Relaxed structures: Pm-3m FeCo(110) on R-3m SrCN2(01-12)

2 cells of FeCo(110) on 1 of SrCN2(01-12), with [1-10] along [2-1-10]; the film is strained by −1.2% and −2.2% in the plane and +1.8% along its normal. The learned potential PET-MAD placed the film on the substrate, for up to three pairs of terminations. DFT then relaxed up to 6 Å on each side of the interface, with the rest of the substrate held and the rest of the film rigid, and the same atoms of each slab alone.

The interface (6 C, 12 Co, 12 Fe, 12 N and 6 Sr atoms), relaxed in r2SCAN+rVV10:
48
Lattice="3.9522 0 0 0 5.533 0 0 0 43.2" pbc="T T F"
N 0.002 2.302 7.245
C 0.003 1.136 7.598
Sr 1.979 3.843 7.642
N 0.003 5.491 7.981
N 1.975 3.756 10.205
Sr 0.001 5.396 10.642
C 1.975 2.625 10.681
N 1.976 1.496 11.161
N 0 5.188 13.274
Sr 1.976 1.298 13.783
C 0 4.065 13.783
N 0 2.942 14.291
N 1.976 1.066 16.392
Sr 0 2.71 16.901
C 1.976 5.476 16.901
N 1.976 4.354 17.409
N 3.948 2.475 19.497
C 3.948 1.366 20.025
Sr 1.97 4.116 20.028
N 3.947 0.252 20.554
N 1.974 3.851 22.579
Sr 3.93 0.024 23.127
C 2.025 3.132 23.602
N 2.14 1.975 24.195
Fe 1.879 3.642 25.667
Fe 1.876 0.768 25.795
Co 3.828 2.188 25.851
Co 3.863 4.955 25.999
Fe 3.849 0.829 27.845
Co 1.869 2.196 27.836
Fe 3.848 3.557 27.837
Co 1.873 4.959 27.857
Fe 1.873 0.809 29.853
Co 3.848 2.193 29.872
Fe 1.873 3.577 29.855
Co 3.849 4.959 29.868
Fe 3.847 0.81 31.879
Co 1.871 2.193 31.879
Fe 3.847 3.576 31.879
Co 1.871 4.959 31.879
Fe 1.871 0.81 33.916
Co 3.847 2.193 33.916
Fe 1.871 3.576 33.916
Co 3.847 4.959 33.916
Fe 3.847 0.81 35.952
Co 1.871 2.193 35.952
Fe 3.847 3.576 35.952
Co 1.871 4.959 35.952

The strained slab of Pm-3m FeCo(110) alone (12 Co and 12 Fe atoms), relaxed in r2SCAN+rVV10:
24
Lattice="3.9522 0 0 0 5.533 0 0 0 24" pbc="T T F"
Fe 1.744 1.233 6.946
Fe 1.744 4 6.946
Co 3.72 2.617 7.061
Co 3.72 5.383 7.061
Fe 3.72 1.233 8.97
Co 1.744 2.617 8.991
Fe 3.72 4 8.97
Co 1.744 5.383 8.991
Fe 1.742 1.233 11.005
Co 3.718 2.617 11.008
Fe 1.742 4 11.005
Co 3.718 5.383 11.008
Fe 3.718 1.233 13.018
Co 1.741 2.616 13.018
Fe 3.718 4 13.018
Co 1.741 5.383 13.018
Fe 1.741 1.233 15.055
Co 3.718 2.616 15.055
Fe 1.741 4 15.055
Co 3.718 5.383 15.055
Fe 3.718 1.233 17.091
Co 1.741 2.616 17.091
Fe 3.718 4 17.091
Co 1.741 5.383 17.091
